Relaxed structures: C2/m NbAs2(20-1) on Cmcm ZrSi2(001)

7 cells of NbAs2(20-1) on 6 of ZrSi2(001), with [152] along [100]; the film is strained by +1.6% and −1.5% in the plane and +0.1% along its normal. The learned potential PET-MAD placed the film on the substrate, for up to three pairs of terminations. DFT then relaxed up to 6 Å on each side of the interface, with the rest of the substrate held and the rest of the film rigid, and the same atoms of each slab alone.

The interface (84 As, 42 Nb, 84 Si and 42 Zr atoms), relaxed in r2SCAN+rVV10:
252
Lattice="-11.0461 0 0 3.682 -14.8114 0 0 0 38.4" pbc="T T F"
Si -7.36 -7.931 6.648
Si -3.678 -7.931 6.648
Si 0.004 -7.931 6.648
Si -9.201 -0.525 6.648
Si -5.519 -0.525 6.648
Si -1.837 -0.525 6.648
Zr -7.363 -13.268 6.89
Zr -3.681 -13.268 6.89
Zr 0.001 -13.268 6.89
Zr -9.204 -5.863 6.89
Zr -5.522 -5.863 6.89
Zr -1.84 -5.863 6.89
Si -5.52 -11.192 6.958
Si -1.837 -11.192 6.958
Si 1.845 -11.192 6.958
Si -7.361 -3.786 6.958
Si -3.679 -3.786 6.958
Si 0.004 -3.786 6.958
Si -5.522 -14.083 8.645
Si -1.84 -14.083 8.645
Si 1.842 -14.083 8.645
Si -7.362 -11.109 8.603
Si -3.68 -11.109 8.603
Si 0.002 -11.109 8.603
Zr -5.522 -8.949 8.569
Zr -1.84 -8.949 8.569
Zr 1.842 -8.949 8.569
Si -7.363 -6.678 8.645
Si -3.681 -6.678 8.645
Si 0.001 -6.678 8.645
Si -9.203 -3.703 8.603
Si -5.521 -3.703 8.603
Si -1.839 -3.703 8.603
Zr -7.363 -1.543 8.569
Zr -3.681 -1.543 8.569
Zr 0.001 -1.543 8.569
Zr -7.364 -13.243 10.485
Zr -3.682 -13.243 10.485
Zr 0 -13.243 10.485
Si -5.52 -11.099 10.502
Si -1.838 -11.099 10.502
Si 1.844 -11.099 10.502
Si -7.364 -8.21 10.461
Si -3.682 -8.21 10.461
Si 0.001 -8.21 10.461
Zr -9.205 -5.837 10.485
Zr -5.523 -5.837 10.485
Zr -1.841 -5.837 10.485
Si -7.361 -3.693 10.502
Si -3.679 -3.693 10.502
Si 0.003 -3.693 10.502
Si -9.204 -0.804 10.461
Si -5.522 -0.804 10.461
Si -1.84 -0.804 10.461
Si -5.523 -14.041 12.297
Si -1.841 -14.041 12.297
Si 1.841 -14.041 12.297
Si -7.364 -11.108 12.297
Si -3.682 -11.108 12.297
Si 0 -11.108 12.297
Zr -5.523 -8.971 12.297
Zr -1.841 -8.971 12.297
Zr 1.841 -8.971 12.297
Si -7.364 -6.635 12.297
Si -3.682 -6.635 12.297
Si 0 -6.635 12.297
Si -9.205 -3.702 12.297
Si -5.523 -3.702 12.297
Si -1.841 -3.702 12.297
Zr -7.364 -1.565 12.297
Zr -3.682 -1.565 12.297
Zr 0 -1.565 12.297
Zr -3.686 -13.25 14.125
Zr 0.015 -13.265 14.116
Si -5.55 -11.122 14.147
Si -1.842 -11.099 14.146
Si 1.855 -11.143 14.127
Si -7.381 -8.164 14.123
Si -0.007 -8.156 14.124
Si -3.693 -8.146 14.147
Zr -9.2 -5.862 14.137
Si -9.195 -0.765 14.126
Si -5.491 -0.79 14.118
Si -1.84 -0.77 14.142
Zr -7.356 -13.273 14.165
Zr -5.528 -5.869 14.155
Zr -1.834 -5.855 14.171
Si -7.343 -3.726 14.167
Si -3.668 -3.727 14.18
Si -0.006 -3.7 14.165
Si -1.846 -14.055 15.893
Si 0.011 -11.099 15.943
Zr -5.571 -8.96 15.924
Zr 1.822 -8.992 15.917
Zr -7.322 -1.537 15.917
Si -5.48 -14.116 16.014
Si 1.838 -14.11 16.011
Si -3.718 -11.079 15.991
Zr -1.862 -8.931 15.982
Si -7.422 -6.799 16.046
Si -3.711 -6.677 16.044
Si 0.069 -6.691 15.977
Si -9.226 -3.7 16.029
Si -5.478 -3.689 16.001
Zr -3.659 -1.569 15.995
Zr 0.025 -1.528 15.968
Si -7.396 -11.128 16.054
Si -1.781 -3.712 16.108
Si -1.856 -11.089 17.599
Si -7.384 -3.707 17.62
Zr -3.62 -13.29 17.729
Zr -0.053 -13.265 17.664
Si -5.467 -11.112 17.723
Zr -1.717 -5.972 17.744
Zr -5.628 -5.845 17.74
Zr -7.317 -13.345 17.78
Si 1.695 -11.117 17.788
Zr -9.196 -5.823 17.815
Si -5.473 -0.673 17.814
Si 0.074 -8.198 17.851
Si 0.044 -3.549 17.852
Si -9.08 -0.764 17.909
Si -7.493 -8.602 17.985
Si -3.988 -8.066 17.995
Si -3.516 -3.865 17.967
Si -1.812 -0.722 17.995
As -7.5 -6.775 19.786
As -5.171 -9.829 19.891
As -2.481 -7.529 19.931
As -0.005 -5.51 19.927
As -8.336 -3.339 19.851
As -2.411 -2.405 19.904
As 0.664 -14.003 20.049
As -7.736 -11.799 19.953
As -1.841 -10.99 19.971
As -5.734 -1.29 20.032
As 0.743 -8.801 20.116
As -5.058 -4.59 20.073
As -10.92 -0.329 20.057
As -4.522 -13.019 20.203
Nb -1.967 -13.54 20.743
Nb 0.728 -11.373 20.655
Nb -7.684 -9.249 20.708
Nb -5.022 -7.193 20.686
Nb -2.485 -5.014 20.748
Nb 0.115 -2.936 20.683
Nb -8.332 -0.787 20.683
Nb -9.047 -5.13 21.705
Nb -3.22 -9.379 21.767
Nb -6.461 -3.035 21.811
Nb -3.809 -0.917 21.826
Nb 2.51 -13.566 21.87
Nb -5.901 -11.458 21.883
Nb -0.622 -7.239 21.887
As -6.451 -5.614 22.344
As -5.984 -14.064 22.398
As -3.292 -11.946 22.405
As -0.633 -9.833 22.373
As -9.073 -7.689 22.393
As -3.852 -3.464 22.414
As -1.217 -1.365 22.388
As -0.094 -13.112 22.621
As 2.548 -10.976 22.642
As -5.813 -8.882 22.615
As -3.213 -6.787 22.65
As -0.582 -4.644 22.642
As -9.028 -2.566 22.605
As -6.403 -0.441 22.652
As 2.327 -13.38 24.544
As -6.082 -11.264 24.549
As -3.447 -9.15 24.515
As -0.82 -7.031 24.549
As -9.249 -4.904 24.498
As -6.624 -2.8 24.528
As -3.991 -0.679 24.53
As -5.474 -14.579 24.752
As -2.844 -12.463 24.752
As -0.214 -10.347 24.752
As -8.63 -8.231 24.752
As -6 -6.115 24.752
As -3.37 -3.999 24.752
As -0.74 -1.883 24.752
Nb -0.262 -12.923 25.352
Nb 2.368 -10.807 25.352
Nb -6.049 -8.691 25.352
Nb -3.419 -6.575 25.352
Nb -0.788 -4.459 25.352
Nb -9.204 -2.343 25.352
Nb -6.574 -0.227 25.352
Nb -6.824 -12.987 26.448
Nb -4.194 -10.871 26.448
Nb -1.564 -8.755 26.448
Nb 1.066 -6.639 26.448
Nb -7.35 -4.523 26.448
Nb -4.72 -2.407 26.448
Nb -2.09 -0.291 26.448
As -4.244 -13.448 27.05
As -1.614 -11.332 27.05
As 1.016 -9.216 27.05
As -7.4 -7.1 27.05
As -4.77 -4.984 27.05
As -2.14 -2.868 27.05
As -10.556 -0.752 27.05
As -1.007 -14.639 27.274
As 1.623 -12.523 27.274
As -6.793 -10.407 27.274
As -4.163 -8.291 27.274
As -1.533 -6.175 27.274
As -9.949 -4.059 27.274
As -7.319 -1.944 27.274
As -7.014 -12.799 29.145
As -4.384 -10.683 29.145
As -1.754 -8.567 29.145
As 0.876 -6.451 29.145
As -7.54 -4.335 29.145
As -4.91 -2.219 29.145
As -2.28 -0.103 29.145
As -3.786 -13.972 29.413
As -1.156 -11.856 29.413
As 1.474 -9.74 29.413
As -6.942 -7.624 29.413
As -4.312 -5.508 29.413
As -1.682 -3.392 29.413
As -10.098 -1.276 29.413
Nb -1.204 -14.439 29.983
Nb 1.426 -12.323 29.983
Nb -6.99 -10.207 29.983
Nb -4.36 -8.091 29.983
Nb -1.73 -5.975 29.983
Nb 0.9 -3.859 29.983
Nb -7.516 -1.744 29.983
Nb 3.272 -14.514 31.052
Nb -5.144 -12.398 31.052
Nb -2.515 -10.282 31.052
Nb 0.115 -8.166 31.052
Nb -8.3 -6.05 31.052
Nb -5.67 -3.934 31.052
Nb -3.041 -1.818 31.052
As -2.602 -12.834 31.66
As 0.028 -10.719 31.66
As -8.388 -8.602 31.66
As -5.758 -6.487 31.66
As -3.128 -4.371 31.66
As -0.498 -2.255 31.66
As -8.914 -0.139 31.66
As 0.739 -14.116 31.874
As -7.677 -12.001 31.874
As -5.047 -9.884 31.874
As -2.417 -7.769 31.874
As 0.213 -5.653 31.874
As -8.203 -3.537 31.874
As -5.573 -1.421 31.874

The strained slab of C2/m NbAs2(20-1) alone (84 As and 42 Nb atoms), relaxed in r2SCAN+rVV10:
126
Lattice="-11.0461 0 0 3.682 -14.8114 0 0 0 25.6" pbc="T T F"
As 0.646 -13.997 6.802
As -7.77 -11.881 6.802
As -5.14 -9.765 6.802
As -2.509 -7.649 6.802
As 0.121 -5.533 6.802
As -8.296 -3.417 6.802
As -5.665 -1.301 6.802
As -4.422 -13.14 7.005
As -1.792 -11.024 7.005
As 0.838 -8.908 7.005
As -7.579 -6.793 7.004
As -4.949 -4.677 7.004
As -2.318 -2.561 7.005
As -10.734 -0.445 7.005
Nb -1.891 -13.585 7.644
Nb 0.739 -11.469 7.644
Nb -7.677 -9.353 7.644
Nb -5.047 -7.237 7.644
Nb -2.417 -5.122 7.644
Nb 0.213 -3.006 7.644
Nb -8.203 -0.89 7.644
Nb 2.553 -13.639 8.711
Nb -5.863 -11.523 8.711
Nb -3.233 -9.407 8.711
Nb -0.603 -7.291 8.711
Nb -9.019 -5.175 8.711
Nb -6.389 -3.059 8.711
Nb -3.759 -0.943 8.711
As -5.902 -14.11 9.251
As -3.272 -11.994 9.251
As -0.642 -9.878 9.251
As -9.058 -7.762 9.251
As -6.428 -5.646 9.251
As -3.798 -3.531 9.251
As -1.168 -1.415 9.251
As -0.02 -13.187 9.542
As 2.61 -11.071 9.542
As -5.806 -8.955 9.542
As -3.176 -6.839 9.542
As -0.546 -4.723 9.542
As -8.962 -2.607 9.542
As -6.332 -0.492 9.542
As 2.366 -13.438 11.428
As -6.05 -11.322 11.428
As -3.42 -9.206 11.428
As -0.79 -7.09 11.428
As -9.206 -4.974 11.428
As -6.576 -2.858 11.428
As -3.946 -0.742 11.428
As -5.439 -14.637 11.658
As -2.809 -12.521 11.658
As -0.179 -10.405 11.658
As -8.595 -8.289 11.658
As -5.965 -6.173 11.658
As -3.335 -4.057 11.658
As -0.705 -1.942 11.658
Nb -0.228 -12.981 12.259
Nb 2.402 -10.865 12.259
Nb -6.014 -8.749 12.259
Nb -3.384 -6.633 12.259
Nb -0.754 -4.517 12.259
Nb -9.17 -2.401 12.259
Nb -6.54 -0.286 12.259
Nb -6.79 -13.045 13.355
Nb -4.16 -10.929 13.355
Nb -1.53 -8.813 13.355
Nb 1.1 -6.697 13.355
Nb -7.316 -4.582 13.355
Nb -4.686 -2.466 13.355
Nb -2.056 -0.35 13.355
As -4.209 -13.506 13.957
As -1.579 -11.39 13.957
As 1.051 -9.274 13.957
As -7.365 -7.159 13.957
As -4.735 -5.043 13.957
As -2.105 -2.927 13.957
As -10.521 -0.811 13.957
As -0.973 -14.697 14.181
As 1.657 -12.582 14.181
As -6.759 -10.466 14.181
As -4.129 -8.35 14.181
As -1.499 -6.234 14.181
As -9.915 -4.118 14.181
As -7.285 -2.002 14.181
As -6.979 -12.857 16.052
As -4.349 -10.741 16.052
As -1.719 -8.625 16.052
As 0.911 -6.51 16.052
As -7.505 -4.394 16.052
As -4.875 -2.278 16.052
As -2.245 -0.162 16.052
As -3.752 -14.03 16.319
As -1.122 -11.914 16.319
As 1.508 -9.798 16.319
As -6.908 -7.682 16.319
As -4.278 -5.566 16.319
As -1.648 -3.45 16.319
As -10.064 -1.335 16.319
Nb -1.17 -14.497 16.89
Nb 1.46 -12.381 16.89
Nb -6.956 -10.265 16.89
Nb -4.326 -8.15 16.89
Nb -1.696 -6.034 16.89
Nb 0.934 -3.918 16.89
Nb -7.482 -1.802 16.89
Nb 3.306 -14.572 17.959
Nb -5.11 -12.456 17.959
Nb -2.48 -10.34 17.959
Nb 0.15 -8.224 17.959
Nb -8.266 -6.108 17.959
Nb -5.636 -3.992 17.959
Nb -3.006 -1.876 17.959
As -2.567 -12.893 18.567
As 0.063 -10.777 18.567
As -8.353 -8.661 18.567
As -5.723 -6.545 18.567
As -3.093 -4.429 18.567
As -0.463 -2.313 18.567
As -8.879 -0.197 18.567
As 0.773 -14.175 18.781
As -7.643 -12.059 18.781
As -5.013 -9.943 18.781
As -2.383 -7.827 18.781
As 0.247 -5.711 18.781
As -8.169 -3.595 18.781
As -5.539 -1.479 18.781
